Relaxed point defects in La4PbSb2 (I-42d)

Each is one defect in a periodic cell, named by the atoms that it adds and removes. Nearby atoms may have rearranged, and its site needn't be the most stable one. Unless it was free, the lattice is the bulk crystal's, which may come from another functional.

One La vacancy (La31Pb8Sb16, net moment 5.6 μB), relaxed in r2SCAN+rVV10:
55
Lattice="0 -9.7475 9.7434 9.7475 0 9.7434 0 9.7475 9.7434" pbc="T T T"
Sb 1.211 2.409 6.137
La 1.743 -0.7 6.779
Pb 4.876 -0.009 7.268
La 4.207 3.117 7.823
Sb 2.454 -3.682 8.533
La 0.665 3.108 9.246
La 0.692 -6.732 9.451
Pb 0.015 -0.022 9.76
La 3.152 -0.685 10.288
La 6.612 0.672 10.266
Sb 6.137 -2.439 10.942
Sb 3.636 2.424 10.942
La 3.158 -4.194 11.647
La 6.63 4.222 11.632
La 3.17 5.527 11.636
Pb 0.027 -4.867 12.216
Pb -0.001 4.946 12.222
La 9.194 -1.473 12.72
La 0.609 1.759 12.788
Sb 2.476 -1.225 13.393
Sb 7.3 1.226 13.379
Sb 2.532 8.401 13.412
La 3.883 -7.996 13.947
La 5.598 -1.748 14.048
La 4.184 1.738 14.039
La 5.605 8.015 14.066
Pb 4.867 -4.908 14.597
Pb 4.918 4.86 14.611
La 8.08 4.123 15.083
La 7.996 -5.534 15.179
La 1.744 -4.223 15.184
La 1.766 5.548 15.151
Sb 8.558 -2.425 15.808
Sb 8.523 7.261 15.833
Sb 1.203 2.46 15.925
La 1.727 -0.685 16.479
La 7.983 0.673 16.498
Pb 4.865 -0.029 17.035
La 4.207 3.123 17.526
La 5.565 -3.156 17.591
La 5.563 6.603 17.579
Sb 7.323 3.641 18.232
Sb 7.349 -6.134 18.286
Sb 2.462 -3.66 18.278
La 9.094 6.549 18.947
La 9.099 -3.172 18.953
Pb 9.73 9.649 19.382
La 3.109 -0.659 20.041
La 6.631 0.672 20.016
Sb 3.779 2.454 20.594
Sb 6.122 -2.426 20.691
La 6.621 4.192 21.361
La 9.118 -1.705 22.491
Sb 7.194 1.261 23.153
La 8.035 0.649 26.232

One Pb vacancy (La32Pb7Sb16, net moment 12.7 μB), relaxed in r2SCAN+rVV10:
55
Lattice="0 -9.7475 9.7434 9.7475 0 9.7434 0 9.7475 9.7434" pbc="T T T"
La 0.694 1.763 3.043
Sb 2.418 -1.197 3.644
Sb 1.224 2.448 6.12
La 1.728 -0.686 6.774
Pb 4.866 0.006 7.3
La 4.22 3.138 7.857
Sb 2.445 -3.678 8.533
La 0.657 3.183 9.213
La 0.681 -6.779 9.262
Pb 0 0 9.743
La 6.779 0.681 10.225
La 3.183 -0.657 10.273
Sb 3.624 -7.344 10.975
Sb 6.123 -2.404 10.975
Sb 3.678 2.445 10.954
La 3.138 -4.22 11.63
La 6.626 4.166 11.624
La 3.121 5.582 11.624
Pb 0.006 -4.866 12.186
La 0.686 1.728 12.713
La 9.053 -1.763 12.786
Sb 2.448 -1.224 13.367
Sb 7.33 1.197 13.388
La 4.194 -8.006 14.085
La 5.554 -1.741 14.085
La 4.213 1.741 14.058
La 5.534 8.007 14.058
Pb 4.874 -4.874 14.615
Pb 4.874 4.874 14.615
La 8.006 -5.554 15.145
La 1.741 -4.194 15.145
La 8.007 4.213 15.173
La 1.741 5.534 15.173
Sb 1.197 2.418 15.843
Sb 8.524 -2.448 15.864
La 1.763 -0.694 16.444
La 8.02 0.686 16.517
Pb 4.882 -0.006 17.044
La 5.528 -3.138 17.6
La 4.166 3.121 17.606
La 5.582 6.626 17.606
Sb 7.344 -6.123 18.255
Sb 2.404 -3.624 18.255
Sb 7.303 3.678 18.276
La 9.091 -3.183 18.957
La 9.066 6.779 19.005
La 2.968 -0.681 19.969
La 6.564 0.657 20.017
Sb 6.07 -2.445 20.697
La 6.61 4.22 21.373
Pb 9.742 4.866 21.93
La 9.062 -1.728 22.456
Sb 7.299 1.224 23.11
Sb 8.55 -2.418 25.586
La 7.985 0.694 26.187

One Sb vacancy (La32Pb8Sb15, net moment 11.5 μB), relaxed in r2SCAN+rVV10:
55
Lattice="0 -9.7475 9.7434 9.7475 0 9.7434 0 9.7475 9.7434" pbc="T T T"
La 0.594 1.708 3.016
Sb 1.214 2.436 6.097
La 1.728 -0.673 6.75
Pb 4.862 -0.018 7.278
La 4.175 3.106 7.806
Sb 2.428 -3.659 8.54
La 0.594 -6.581 9.163
La 0.681 3.15 9.209
Pb 0.033 -0.007 9.743
Pb 0.017 -9.724 9.767
La 3.148 -0.731 10.307
La 6.601 0.684 10.273
Sb 6.11 -2.431 10.97
Sb 3.646 2.437 10.961
La 3.2 -4.352 11.615
La 6.601 4.19 11.649
La 3.148 5.604 11.616
Pb 0.017 -4.898 12.156
Pb 0.033 4.881 12.18
La 9.068 -1.729 12.729
La 0.681 1.724 12.714
Sb 2.44 -1.248 13.412
Sb 7.263 1.226 13.404
Sb 2.428 8.533 13.382
La 4.141 -8.015 13.961
La 5.542 -1.747 14.075
La 4.175 1.768 14.117
La 5.546 8.042 14.053
Pb 4.887 -4.899 14.592
Pb 4.862 4.891 14.644
La 1.746 -4.213 15.12
La 8.019 -5.551 15.162
La 7.993 4.202 15.175
La 1.728 5.547 15.172
Sb 8.51 -2.437 15.833
Sb 1.214 2.438 15.826
Sb 8.525 7.311 15.833
La 1.746 -0.661 16.546
La 8.019 0.677 16.504
Pb 4.887 0.025 17.074
La 5.542 -3.126 17.591
La 5.546 6.579 17.613
La 4.141 3.141 17.705
Sb 7.263 -6.1 18.262
Sb 2.44 -3.626 18.254
Sb 7.299 3.626 18.286
La 9.068 -3.145 18.938
La 9.085 6.631 18.942
La 6.687 0.648 20.005
La 3.2 -0.522 20.051
Sb 6.11 -2.443 20.696
La 6.687 4.225 21.404
La 9.085 -1.757 22.467
Sb 7.299 1.248 23.124
La 7.993 0.671 26.234
